Relaxed crystal structures

NaNi2O4 (P21/m), relaxed in r2SCAN:
{"group": "P2_1/m", "cell": {"a": 4.975, "b": 5.531, "c": 5.753, "beta": 104.98}, "sites": [["Ni", "2a", 0, 0, 0], ["Ni", "2e", 0.4965, 0.25, -0.0053], ["Na", "2e", 0.6965, 0.25, 0.5012], ["O", "4f", 0.3776, 0.0012, 0.1699], ["O", "2e", 0.9106, 0.25, 0.1827], ["O", "2e", 0.0848, 0.25, 0.8153]]}

RbNiO2 (I-42d), relaxed in r2SCAN:
{"group": "I-42d", "cell": {"a": 5.791, "c": 7.605}, "sites": [["Ni", "4a", 0, 0, 0], ["Rb", "4b", 0, 0, 0.5], ["O", "8d", 0.1011, 0.25, 0.125]]}

Rb2TiO3 (Cmcm), no spin, relaxed in r2SCAN:
{"group": "Cmcm", "cell": {"a": 12.13, "b": 6.899, "c": 6.007}, "sites": [["Rb", "8g", 0.1543, 0.2976, 0.25], ["Ti", "4c", 0, 0.8365, 0.25], ["O", "4a", 0, 0, 0], ["O", "8g", 0.1215, 0.6952, 0.25]]}

RbNiO2 (C2/m), relaxed in r2SCAN:
{"group": "C2/m", "cell": {"a": 5.715, "b": 2.949, "c": 6.44, "beta": 109.67}, "sites": [["Ni", "2a", 0, 0, 0], ["Rb", "2d", 0, 0.5, 0.5], ["O", "4i", 0.3045, 0, 0.8413]]}

RbNiO2 (Cmcm), relaxed in r2SCAN:
{"group": "Cmcm", "cell": {"a": 4.872, "b": 11.82, "c": 5.366}, "sites": [["Ni", "4c", 0, -0.0017, 0.25], ["Rb", "4c", 0, 0.689, 0.25], ["O", "8f", 0, 0.1016, 0.0032]]}

Rb4Ni2O7 (P-3m1), relaxed in r2SCAN:
{"group": "P-3m1", "cell": {"a": 5.818, "c": 8.063}, "sites": [["Rb", "2d", "1/3", "2/3", 0.0236], ["Rb", "2d", "1/3", "2/3", 0.5687], ["Ni", "2c", 0, 0, 0.2267], ["O", "1a", 0, 0, 0], ["O", "6i", 0.1588, 0.8412, 0.2845]]}

RbNaNiO3 (C2/c), relaxed in r2SCAN:
{"group": "C2/c", "cell": {"a": 5.688, "b": 11.025, "c": 5.359, "beta": 97.43}, "sites": [["Rb", "4e", 0, 0.7384, 0.25], ["Na", "4e", 0, 0.4192, 0.25], ["Ni", "4e", 0, 0.0458, 0.25], ["O", "4e", 0, 0.2068, 0.25], ["O", "8f", 0.2058, 1.0328, 0.0019]]}

Na5Ni3O8 (C2/m), relaxed in r2SCAN:
{"group": "C2/m", "cell": {"a": 10.464, "b": 5.862, "c": 5.495, "beta": 110.03}, "sites": [["Na", "2a", 0, 0, 0], ["Na", "4h", 0, 0.2517, 0.5], ["Na", "4i", 0.2405, 0, 0.4849], ["Ni", "2b", 0, 0.5, 0], ["Ni", "4e", 0.25, 0.25, 0], ["O", "4i", 0.1482, 0, 0.7994], ["O", "4i", 0.3516, 0, 0.1984], ["O", "8j", 0.1275, 0.278, 0.1908]]}

Na3Ni2O5 (C2/m), relaxed in r2SCAN:
{"group": "C2/m", "cell": {"a": 26.618, "b": 2.879, "c": 5.529, "beta": 108.74}, "sites": [["Na", "2a", 0, 0, 0], ["Na", "2d", 0, 0.5, 0.5], ["Na", "4i", 0.1058, 0, 0.5192], ["Na", "4i", 0.7005, 0, 0.5086], ["Ni", "4i", 0.6036, 0, 0.0183], ["Ni", "4i", 0.2016, 0, 0.0127], ["O", "4i", 0.0653, 0, 0.8162], ["O", "4i", 0.6574, 0, 0.8318], ["O", "4i", 0.2555, 0, 0.7999], ["O", "4i", 0.8542, 0, 0.7955], ["O", "4i", 0.4383, 0, 0.7756]]}

Na5Ni3O8 (C2/m), relaxed in r2SCAN:
{"group": "C2/m", "cell": {"a": 10.476, "b": 5.857, "c": 6.191, "beta": 123.12}, "sites": [["Na", "2a", 0, 0, 0], ["Na", "4f", 0.25, 0.25, 0.5], ["Na", "2c", 0, 0, 0.5], ["Na", "2d", 0, 0.5, 0.5], ["Ni", "2b", 0, 0.5, 0], ["Ni", "4e", 0.25, 0.25, 0], ["O", "4i", 0.2488, 0, 0.1989], ["O", "4i", 0.7483, 0, 0.1993], ["O", "8j", 0.9676, 0.2756, 0.1886]]}
